Relaxed structures from a DFT study of one Al atom on free-standing monolayer 1H-WSe2 with two neighbouring Se vacancies in the upper face

They can include metastable forms and reference structures, such as a clean host or a free molecule. Learned potentials proposed many of the starting structures, and made any amorphous part.

A slab (AlSe52W27, net moment 1 μB), relaxed in r2SCAN+rVV10:
80
Lattice="14.8463 8.5715 0 -14.8463 8.5715 0 0 0 17" pbc="T T F"
Se -0.855 1.529 6.648
Se 2.446 1.485 6.908
Se -2.519 4.32 6.896
Se 0.831 4.306 6.913
Se 12.386 7.175 6.926
Se 10.702 10.038 6.919
Se 2.508 12.828 6.935
Se -5.798 4.312 6.978
Se 4.127 4.294 7
Se 7.423 4.298 7.027
Se 5.778 7.145 7.016
Se -10.73 7.151 6.958
Se -7.443 7.172 7.009
Se -4.153 7.176 6.993
Se -0.844 7.18 6.959
Se 2.475 7.151 6.987
Se 9.071 7.156 6.993
Se -9.097 10.02 7.023
Se -5.789 10.031 7.029
Se -2.496 10.024 7.003
Se 0.816 10.009 6.992
Se 4.133 9.991 6.998
Se 7.419 10.008 6.992
Se -4.108 12.893 7.03
Se -0.842 12.857 6.974
Se 5.772 12.867 7
Se 0.77 15.726 6.982
W 0.66 2.338 8.481
W -2.385 2.362 8.476
W 13.953 8.399 8.471
W -4.133 5.244 8.628
W -0.847 5.229 8.57
W 2.455 5.233 8.637
W 0.812 8.092 8.644
W 10.762 8.138 8.605
W -12.416 8.151 8.557
W 2.48 10.954 8.648
W 9.083 10.978 8.635
W 0.864 13.73 8.616
W 4.088 13.809 8.64
W 4.059 2.392 8.657
W 5.764 5.244 8.683
W -7.43 5.26 8.662
W 9.08 5.272 8.682
W -9.111 8.103 8.668
W -5.791 8.114 8.68
W -2.487 8.107 8.653
W 4.116 8.093 8.669
W 7.436 8.113 8.67
W -7.445 10.971 8.694
W -4.124 10.979 8.687
W -0.837 10.966 8.658
W 5.778 10.956 8.664
W -2.428 13.878 8.661
Al 0.577 15.74 10.112
Se 2.252 1.424 10.246
Se -2.432 4.202 10.222
Se 0.737 4.191 10.22
Se 10.847 10.045 10.234
Se -5.764 4.298 10.313
Se 4.079 4.284 10.329
Se -4.122 7.132 10.32
Se -0.837 7.104 10.285
Se 2.445 7.126 10.318
Se -10.83 7.162 10.285
Se -7.454 7.158 10.337
Se 5.777 7.157 10.337
Se 9.129 7.198 10.318
Se 12.498 7.314 10.284
Se -9.137 10.01 10.335
Se -2.472 10.007 10.335
Se 0.82 9.995 10.312
Se 4.123 10.003 10.327
Se 7.452 10.024 10.325
Se -4.089 12.918 10.332
Se -0.805 12.89 10.329
Se 2.481 12.853 10.33
Se 5.756 12.877 10.314
Se 7.423 4.311 10.352
Se -5.783 10.02 10.352

A slab (AlSe52W27, net moment 1 μB), relaxed in r2SCAN+rVV10:
80
Lattice="14.8463 8.5715 0 -14.8463 8.5715 0 0 0 17" pbc="T T F"
Al -12.277 8.155 5.812
Se 0.747 15.623 7.45
Se -0.898 1.447 7.476
Se 2.427 1.47 7.703
Se -2.512 4.31 7.736
Se 0.817 4.299 7.726
Se -10.682 7.124 7.707
Se 12.403 7.173 7.696
Se -0.816 12.825 7.743
Se 2.481 12.787 7.701
Se -5.782 4.29 7.813
Se 4.129 4.265 7.848
Se 2.485 7.122 7.833
Se -7.417 7.16 7.824
Se -4.137 7.166 7.831
Se -0.836 7.172 7.798
Se 9.099 7.15 7.838
Se -9.081 10.027 7.83
Se -2.485 10.013 7.831
Se 0.824 9.977 7.806
Se 4.141 9.96 7.826
Se 7.438 9.979 7.834
Se 10.721 10.026 7.759
Se 5.799 12.823 7.79
Se -4.105 12.88 7.834
Se 7.433 4.294 7.873
Se 5.79 7.121 7.868
Se -5.778 10.025 7.864
W -12.564 7.984 9.226
W 14.193 8.205 9.158
W 0.595 2.325 9.283
W -2.351 2.37 9.316
W 0.881 13.889 9.283
W -0.838 5.221 9.407
W 10.819 8.142 9.427
W 4.087 13.792 9.385
W -2.381 13.876 9.417
W -7.437 5.243 9.473
W -4.125 5.235 9.466
W 2.443 5.188 9.472
W 5.765 5.218 9.532
W 9.111 5.26 9.516
W -9.112 8.109 9.457
W -5.782 8.104 9.509
W -2.475 8.105 9.491
W 0.823 8.082 9.48
W 4.125 8.076 9.512
W 7.455 8.093 9.516
W -10.794 10.898 9.47
W 2.473 10.949 9.452
W 5.782 10.942 9.486
W -7.443 10.955 9.526
W -4.105 10.983 9.511
W -0.804 10.966 9.465
W 9.098 10.96 9.473
Se 2.124 1.226 10.97
Se -10.921 7.153 10.993
Se 12.7 7.335 10.981
Se 2.425 12.945 11.049
Se 0.727 4.137 11.056
Se -2.42 4.202 11.069
Se -5.771 4.289 11.139
Se -7.477 7.147 11.143
Se -0.826 7.099 11.124
Se 9.186 7.19 11.146
Se 0.834 10.007 11.135
Se 4.113 10.013 11.149
Se 10.885 10.032 11.067
Se -4.019 12.934 11.138
Se 5.723 12.882 11.109
Se -0.708 12.984 11.051
Se 4.059 4.214 11.156
Se -4.117 7.129 11.155
Se 2.45 7.095 11.151
Se 5.786 7.137 11.184
Se -9.157 9.971 11.155
Se -5.768 10.014 11.178
Se -2.444 10.026 11.157
Se 7.457 10.012 11.16
Se -7.404 12.865 11.188

A slab (AlSe52W27, net moment 1 μB), relaxed in r2SCAN+rVV10:
80
Lattice="14.8463 8.5715 0 -14.8463 8.5715 0 0 0 17" pbc="T T F"
Al 0.98 0.566 5.718
Se -0.913 1.443 7.551
Se 0.791 15.635 7.551
Se 2.442 1.412 7.833
Se -2.522 4.321 7.817
Se 0.823 4.285 7.817
Se -10.725 7.145 7.817
Se 12.402 7.162 7.781
Se 10.704 10.028 7.842
Se -0.812 12.831 7.843
Se 2.479 12.802 7.817
Se -5.793 4.295 7.901
Se 4.126 4.262 7.944
Se 2.481 7.122 7.925
Se 9.093 7.149 7.926
Se -7.439 7.163 7.925
Se -4.149 7.171 7.921
Se -0.839 7.17 7.887
Se -9.094 10.017 7.944
Se -2.49 10.014 7.923
Se 0.821 9.982 7.901
Se 4.134 9.967 7.921
Se 7.426 9.983 7.923
Se 5.789 12.835 7.886
Se -4.11 12.875 7.926
Se 7.426 4.289 7.969
Se 5.784 7.122 7.959
Se -5.789 10.023 7.959
W 14.191 8.196 9.241
W 0.603 2.3 9.37
W -2.373 2.383 9.398
W -12.553 7.946 9.37
W 0.876 13.901 9.399
W -0.843 5.213 9.49
W 10.818 8.144 9.509
W 4.092 13.809 9.49
W -2.386 13.872 9.509
W 4.05 2.34 9.584
W -7.44 5.242 9.57
W -4.131 5.237 9.552
W 2.442 5.189 9.565
W 5.759 5.22 9.626
W 9.106 5.26 9.607
W -9.133 8.095 9.565
W -5.792 8.104 9.604
W -2.48 8.103 9.579
W 0.818 8.082 9.571
W 4.12 8.079 9.604
W 7.451 8.095 9.604
W 5.775 10.947 9.579
W -7.448 10.952 9.626
W -4.112 10.98 9.604
W -0.81 10.966 9.559
W 2.468 10.95 9.552
W 9.09 10.962 9.559
Se 2.129 1.231 11.082
Se 0.724 4.124 11.134
Se -10.914 7.139 11.134
Se 12.699 7.334 11.065
Se 10.881 10.035 11.15
Se -2.427 4.201 11.153
Se -5.772 4.288 11.229
Se -7.479 7.144 11.243
Se -4.122 7.127 11.245
Se -0.832 7.092 11.209
Se 2.445 7.097 11.243
Se 9.185 7.194 11.231
Se -2.45 10.022 11.249
Se 0.826 10.004 11.23
Se 4.109 10.013 11.245
Se 7.453 10.014 11.248
Se -4.026 12.932 11.231
Se 2.423 12.944 11.153
Se 5.724 12.88 11.209
Se -0.718 12.981 11.15
Se 4.056 4.227 11.26
Se 7.439 4.297 11.281
Se 5.783 7.141 11.275
Se -9.159 9.973 11.26
Se -5.772 10.013 11.275

A slab (AlSe52W27, net moment 1 μB), relaxed in r2SCAN+rVV10:
80
Lattice="14.8463 8.5715 0 -14.8463 8.5715 0 0 0 17" pbc="T T F"
Se 0.886 15.657 6.648
Se -2.493 4.347 6.935
Se -10.713 7.156 6.912
Se 12.397 7.157 6.928
Se -12.35 9.965 6.909
Se -0.813 12.838 6.918
Se 2.471 12.82 6.896
Se -0.854 1.392 6.982
Se -5.781 4.291 6.992
Se 0.817 4.291 6.959
Se 4.118 4.272 7.023
Se 7.424 4.297 7.026
Se 2.48 7.128 7.008
Se 5.782 7.131 7.029
Se -7.427 7.157 6.986
Se -4.138 7.173 6.998
Se -0.828 7.153 6.999
Se 9.101 7.157 7.03
Se -9.075 10.016 7
Se -5.781 10.02 7.015
Se -2.48 10.01 6.992
Se 0.824 9.983 6.977
Se 4.128 9.976 6.992
Se 7.423 9.987 7.004
Se 10.703 10.003 6.975
Se 5.785 12.84 6.958
Se -4.124 12.867 6.994
W -12.503 7.992 8.481
W 0.842 13.914 8.475
W -0.606 16.474 8.473
W 0.837 2.332 8.559
W -2.533 2.473 8.616
W -7.443 5.247 8.644
W -0.854 5.224 8.64
W -4.13 5.26 8.649
W -9.098 8.099 8.637
W -0.808 10.966 8.634
W 2.464 10.959 8.627
W -2.428 13.84 8.606
W 4.095 13.813 8.57
W 2.451 5.219 8.668
W 5.768 5.228 8.694
W -5.79 8.107 8.669
W -2.48 8.114 8.663
W 0.83 8.096 8.661
W 4.121 8.089 8.68
W 7.436 8.1 8.687
W 10.794 8.119 8.662
W -10.756 10.908 8.657
W -7.434 10.959 8.683
W -4.112 10.972 8.67
W 5.767 10.953 8.653
W 9.068 10.953 8.658
W -5.751 13.816 8.682
Al -0.94 1.216 10.116
Se -10.859 7.132 10.22
Se -12.497 9.827 10.246
Se -0.733 12.96 10.233
Se 2.413 12.953 10.221
Se 0.776 4.201 10.286
Se 4.089 4.243 10.334
Se -5.791 4.302 10.312
Se -2.485 4.311 10.33
Se -7.463 7.144 10.318
Se -0.827 7.136 10.313
Se 2.461 7.126 10.337
Se -4.133 7.158 10.327
Se 9.132 7.161 10.332
Se -9.107 9.979 10.329
Se -5.77 10.013 10.336
Se -2.45 10.031 10.324
Se 0.829 10.02 10.312
Se 4.105 10.024 10.319
Se 7.419 10.016 10.335
Se 10.751 10.019 10.329
Se -4.059 12.896 10.318
Se 5.723 12.884 10.285
Se -2.274 15.755 10.286
Se 7.434 4.291 10.352
Se 5.775 7.143 10.351

A slab (AlSe52W27, net moment 1 μB), relaxed in r2SCAN+rVV10:
80
Lattice="14.8463 8.5715 0 -14.8463 8.5715 0 0 0 17" pbc="T T F"
Al 13.934 8.046 5.771
Se -0.882 1.511 7.493
Se 0.866 15.626 7.494
Se 12.372 7.144 7.722
Se 2.46 1.42 7.752
Se -5.794 4.299 7.849
Se -2.517 4.327 7.761
Se 0.84 4.279 7.784
Se -10.72 7.16 7.783
Se -0.832 7.162 7.839
Se 0.826 9.976 7.85
Se 10.687 10.035 7.767
Se -0.812 12.812 7.768
Se 2.487 12.802 7.762
Se 5.786 12.842 7.839
Se 4.126 4.258 7.896
Se 7.424 4.287 7.917
Se 2.485 7.124 7.876
Se 5.779 7.12 7.909
Se 9.081 7.148 7.869
Se -7.435 7.162 7.875
Se -4.147 7.169 7.872
Se -9.096 10.017 7.896
Se -5.791 10.018 7.909
Se -2.489 10.004 7.87
Se 4.134 9.968 7.872
Se 7.418 9.986 7.87
Se -4.115 12.863 7.869
W 14.216 8.21 9.151
W 0.656 2.267 9.324
W -2.395 2.37 9.325
W -12.553 8.004 9.325
W 0.856 13.887 9.327
W -0.837 5.205 9.443
W 10.807 8.158 9.446
W 4.09 13.817 9.443
W -2.378 13.853 9.447
W 4.038 2.332 9.528
W -7.439 5.244 9.522
W -4.127 5.233 9.5
W 2.451 5.198 9.521
W 9.109 5.26 9.549
W -9.119 8.096 9.521
W -2.476 8.096 9.529
W 0.821 8.08 9.523
W -0.809 10.963 9.501
W 2.468 10.953 9.501
W 5.773 10.951 9.529
W 9.089 10.962 9.501
W 5.763 5.219 9.577
W -5.789 8.1 9.556
W 4.12 8.081 9.557
W 7.447 8.097 9.551
W -7.446 10.954 9.577
W -4.111 10.974 9.55
Se 12.712 7.34 10.974
Se 2.148 1.24 11.061
Se 0.737 4.118 11.081
Se -2.425 4.186 11.094
Se -10.91 7.151 11.082
Se 10.877 10.03 11.092
Se -0.721 12.978 11.093
Se 2.412 12.951 11.094
Se 4.062 4.227 11.21
Se -5.769 4.284 11.177
Se 7.446 4.299 11.229
Se -7.472 7.141 11.2
Se -4.117 7.122 11.195
Se -0.828 7.085 11.16
Se 2.448 7.102 11.2
Se 5.785 7.142 11.225
Se 9.188 7.196 11.172
Se -9.155 9.976 11.209
Se -5.769 10.012 11.225
Se -2.447 10.019 11.195
Se 0.825 10.006 11.177
Se 4.108 10.018 11.195
Se 7.453 10.016 11.195
Se -4.02 12.932 11.172
Se 5.722 12.884 11.16

A slab (AlSe52W27, net moment 1 μB), relaxed in r2SCAN+rVV10:
80
Lattice="14.8463 8.5715 0 -14.8463 8.5715 0 0 0 17" pbc="T T F"
Se -11.806 9.797 6.385
Se 0.814 15.564 6.563
Se -1.146 1.425 6.71
Se -10.56 6.992 6.832
Se 2.487 12.771 6.946
Se -2.498 15.691 6.884
Se -2.512 4.398 7.047
Se -8.91 9.997 7.022
Se 10.583 9.991 6.952
Se -0.81 12.812 6.973
Se 5.835 12.783 7.034
Se -5.769 4.286 7.089
Se 4.12 4.319 7.064
Se -7.356 7.129 7.069
Se 2.453 7.114 7.134
Se 5.772 7.128 7.116
Se 9.069 7.133 7.078
Se -4.12 7.168 7.129
Se -0.835 7.192 7.104
Se -5.725 10.009 7.117
Se -2.472 10.011 7.108
Se 0.824 9.966 7.089
Se 4.123 9.955 7.085
Se 7.393 9.963 7.083
Se -7.403 12.861 7.107
Se -4.116 12.855 7.069
Se 0.777 4.167 7.267
Al 1.086 1.328 7.397
W -12.387 7.842 8.277
W -0.685 16.636 8.303
W 0.87 13.937 8.48
W -2.59 2.398 8.578
W -9.09 8.066 8.643
W -10.672 10.913 8.572
W 4.129 13.775 8.604
W -2.398 13.866 8.638
W -7.426 5.225 8.734
W 10.795 8.132 8.65
W 5.766 10.929 8.747
W 9.04 10.937 8.732
W -0.798 10.983 8.731
W 2.471 10.955 8.715
W -4.132 5.243 8.768
W 2.482 5.213 8.798
W 5.768 5.214 8.764
W -0.847 5.348 8.805
W -5.766 8.108 8.783
W -2.472 8.131 8.795
W 0.81 8.098 8.794
W 4.118 8.084 8.781
W 7.435 8.085 8.765
W -7.386 10.946 8.765
W -4.094 10.989 8.777
W -5.736 13.817 8.754
W -0.065 2.627 9.1
Se 2.115 1.306 9.805
Se -10.904 7.155 10.192
Se -2.152 15.897 10.181
Se -9.142 9.956 10.328
Se 10.781 9.991 10.346
Se -0.7 13.029 10.276
Se 2.418 12.988 10.265
Se 4.111 4.148 10.376
Se -2.449 4.197 10.393
Se -5.795 4.269 10.415
Se -7.488 7.145 10.383
Se 5.784 7.119 10.435
Se 9.176 7.173 10.378
Se 0.838 10.048 10.418
Se 4.103 10.022 10.419
Se 7.418 9.99 10.427
Se -2.439 10.071 10.441
Se -7.399 12.861 10.425
Se -4.015 12.95 10.388
Se 5.72 12.876 10.365
Se -4.13 7.141 10.454
Se 2.482 7.131 10.454
Se -0.848 7.209 10.491
Se -5.753 10.021 10.45
Se 0.784 4.382 10.615

A slab (AlSe52W27, net moment 1 μB), relaxed in r2SCAN+rVV10:
80
Lattice="14.8463 8.5715 0 -14.8463 8.5715 0 0 0 17" pbc="T T F"
Se -0.906 1.768 6.487
Se -2.546 4.458 6.932
Se -10.581 7.071 6.948
Se 10.614 10.069 6.949
Se -2.611 15.62 6.868
Se 2.394 1.449 7.027
Se 0.839 4.32 7.035
Se -5.8 4.326 7.072
Se 9.026 7.142 7.113
Se -7.382 7.176 7.11
Se -4.138 7.233 7.111
Se -0.823 7.22 7.097
Se 7.388 9.971 7.118
Se 2.528 12.8 7.059
Se 5.804 12.816 7.106
Se -0.791 12.853 7.118
Se 4.111 4.228 7.192
Se 7.401 4.296 7.197
Se 2.479 7.116 7.167
Se 5.752 7.102 7.188
Se -9.106 10.034 7.156
Se 0.838 10.002 7.155
Se 4.128 9.95 7.157
Se -5.791 10.053 7.18
Se -2.475 10.051 7.162
Se -4.135 12.863 7.154
Se 0.788 15.71 7.168
Al 13.463 8.703 8.066
W -2.473 2.513 8.466
W 0.524 2.348 8.56
W -12.218 8.036 8.56
W 10.745 8.188 8.642
W -0.856 5.248 8.673
W -4.137 5.288 8.723
W 9.065 10.981 8.72
W -2.432 13.845 8.748
W 0.924 13.796 8.731
W 4.142 13.805 8.723
W 2.429 5.177 8.804
W -7.415 5.258 8.761
W 9.089 5.27 8.823
W -9.062 8.091 8.754
W -5.772 8.126 8.812
W -2.478 8.126 8.795
W 0.823 8.091 8.808
W 4.115 8.065 8.847
W 7.421 8.093 8.817
W -10.84 10.85 8.792
W 2.496 10.946 8.804
W 5.781 10.932 8.8
W -4.122 10.991 8.84
W -0.799 10.978 8.818
W 5.745 5.212 8.867
W -7.457 10.963 8.852
W 0.309 16.244 9.587
Se 0.672 4.13 10.345
Se -2.455 4.233 10.31
Se 12.645 7.338 10.258
Se 10.873 10.086 10.274
Se 1.865 1.121 10.404
Se -5.756 4.298 10.404
Se -10.754 7.138 10.372
Se -7.433 7.147 10.448
Se -0.841 7.098 10.424
Se 9.18 7.226 10.423
Se 2.513 12.907 10.444
Se 5.78 12.872 10.422
Se -0.763 12.952 10.443
Se 4.033 4.176 10.481
Se 7.433 4.303 10.513
Se -4.116 7.141 10.45
Se 2.437 7.081 10.485
Se 5.779 7.134 10.513
Se -9.16 9.956 10.468
Se -5.78 10.02 10.5
Se -2.455 10.024 10.484
Se 0.842 10.001 10.478
Se 4.134 9.997 10.487
Se 7.469 10.021 10.451
Se -4.066 12.935 10.47

A slab (AlSe52W27, net moment 1 μB), relaxed in r2SCAN+rVV10:
80
Lattice="14.8463 8.5715 0 -14.8463 8.5715 0 0 0 17" pbc="T T F"
Se -11.676 9.852 6.428
Se -1.259 1.48 6.579
Se 0.778 15.698 6.634
Al 0.994 1.029 6.756
Se -10.549 7.033 6.966
Se 12.278 7.132 6.963
Se 4.152 4.313 7.136
Se -2.565 4.374 7.123
Se 10.595 10.054 7.125
Se 2.474 12.837 7.074
Se -0.791 12.883 7.101
Se 0.783 4.14 7.166
Se -5.794 4.3 7.208
Se 7.45 4.308 7.232
Se -7.357 7.145 7.193
Se 2.461 7.118 7.183
Se 5.776 7.146 7.224
Se -4.131 7.19 7.219
Se -0.839 7.167 7.163
Se 9.057 7.161 7.203
Se -8.894 10.014 7.164
Se -5.729 10.031 7.241
Se -2.469 10.032 7.203
Se 0.82 9.994 7.166
Se 4.123 9.981 7.189
Se 7.399 9.987 7.218
Se 5.829 12.806 7.159
Se -4.119 12.875 7.195
W -12.345 7.918 8.414
W 14.02 8.21 8.36
W 0.887 14.046 8.615
W -2.469 2.403 8.682
W -10.707 10.915 8.678
W 4.133 13.807 8.729
W 0.237 2.258 8.783
W -0.857 5.228 8.787
W 2.443 5.161 8.794
W -9.08 8.081 8.776
W 0.811 8.087 8.839
W 10.794 8.155 8.767
W -0.794 11.007 8.82
W 2.46 10.976 8.808
W -2.402 13.907 8.751
W -7.43 5.245 8.863
W 5.758 5.229 8.869
W -4.151 5.267 8.865
W 9.107 5.273 8.881
W -5.761 8.125 8.9
W -2.461 8.123 8.869
W 4.102 8.085 8.866
W 7.428 8.103 8.892
W 5.758 10.946 8.869
W -7.382 10.972 8.899
W -4.085 11 8.891
W 9.041 10.969 8.872
Se -12.666 9.802 10.085
Se -10.891 7.168 10.327
Se 12.698 7.368 10.298
Se 0.73 4.126 10.436
Se -2.453 4.216 10.443
Se 4.058 4.164 10.445
Se -9.16 9.986 10.447
Se 10.839 10.027 10.45
Se 2.405 13.011 10.372
Se -0.688 13.064 10.372
Se -5.79 4.301 10.544
Se -0.821 7.109 10.501
Se 2.44 7.065 10.489
Se 5.751 7.132 10.541
Se -7.476 7.167 10.514
Se 9.177 7.204 10.506
Se 0.83 10.029 10.489
Se 4.076 10.02 10.516
Se -2.413 10.059 10.529
Se 5.714 12.889 10.491
Se -4.009 12.965 10.502
Se 7.433 4.319 10.55
Se -4.105 7.161 10.551
Se -5.741 10.037 10.572
Se 7.411 10.008 10.555

A slab (AlSe52W27, net moment 1 μB), relaxed in r2SCAN+rVV10:
80
Lattice="14.8463 8.5715 0 -14.8463 8.5715 0 0 0 17" pbc="T T F"
Se 1.097 15.475 6.487
Se 0.851 4.444 6.948
Se 12.24 7.073 6.868
Se -0.801 12.729 6.949
Se 2.606 12.709 6.933
Se -10.668 7.138 7.035
Se -12.376 9.92 7.027
Se -2.479 4.36 7.06
Se -0.827 7.19 7.106
Se 2.541 7.162 7.11
Se 4.213 9.943 7.112
Se -2.499 9.984 7.119
Se 0.864 9.957 7.073
Se 10.754 10.032 7.118
Se -4.13 12.817 7.113
Se 5.859 12.82 7.097
Se -0.828 1.398 7.171
Se 4.155 4.24 7.156
Se -5.747 4.296 7.155
Se 5.828 7.101 7.18
Se 9.09 7.131 7.154
Se -7.426 7.161 7.167
Se -4.147 7.171 7.158
Se -9.111 10.017 7.192
Se -5.802 10.001 7.188
Se 7.485 9.974 7.162
Se -7.407 12.833 7.197
Al -0.558 15.881 8.066
W 0.958 13.745 8.467
W 0.869 2.544 8.561
W -12.533 7.851 8.561
W -2.365 13.783 8.642
W -2.418 2.474 8.732
W -0.802 5.256 8.724
W 10.792 8.114 8.748
W -0.786 10.931 8.721
W 2.529 10.916 8.724
W 4.135 13.777 8.673
W 3.994 2.33 8.792
W -7.41 5.239 8.809
W 2.494 5.25 8.754
W -4.101 5.26 8.804
W -9.13 8.086 8.804
W -5.787 8.103 8.847
W -2.47 8.112 8.801
W 0.864 8.092 8.762
W 4.17 8.081 8.812
W 7.476 8.078 8.84
W 5.817 10.934 8.795
W -4.108 10.952 8.818
W 9.126 10.961 8.818
W -5.719 13.808 8.823
W 5.785 5.203 8.852
W -7.442 10.941 8.867
W -0.605 0.718 9.589
Se -10.916 7.088 10.346
Se -0.657 12.945 10.275
Se 2.456 12.9 10.311
Se -2.151 15.853 10.259
Se -2.394 4.295 10.445
Se 0.824 4.261 10.373
Se -0.791 7.141 10.423
Se 2.491 7.132 10.449
Se -12.925 9.626 10.405
Se 0.863 10.009 10.405
Se 10.854 10.006 10.443
Se -3.979 12.909 10.423
Se 5.745 12.866 10.424
Se 4.06 4.233 10.467
Se -5.746 4.3 10.478
Se -7.478 7.141 10.485
Se 5.805 7.127 10.5
Se -4.104 7.153 10.488
Se 9.187 7.154 10.47
Se -9.195 9.976 10.481
Se -5.761 10.009 10.513
Se -2.415 10.03 10.452
Se 4.145 10.008 10.45
Se 7.472 10.005 10.484
Se -7.385 12.857 10.513
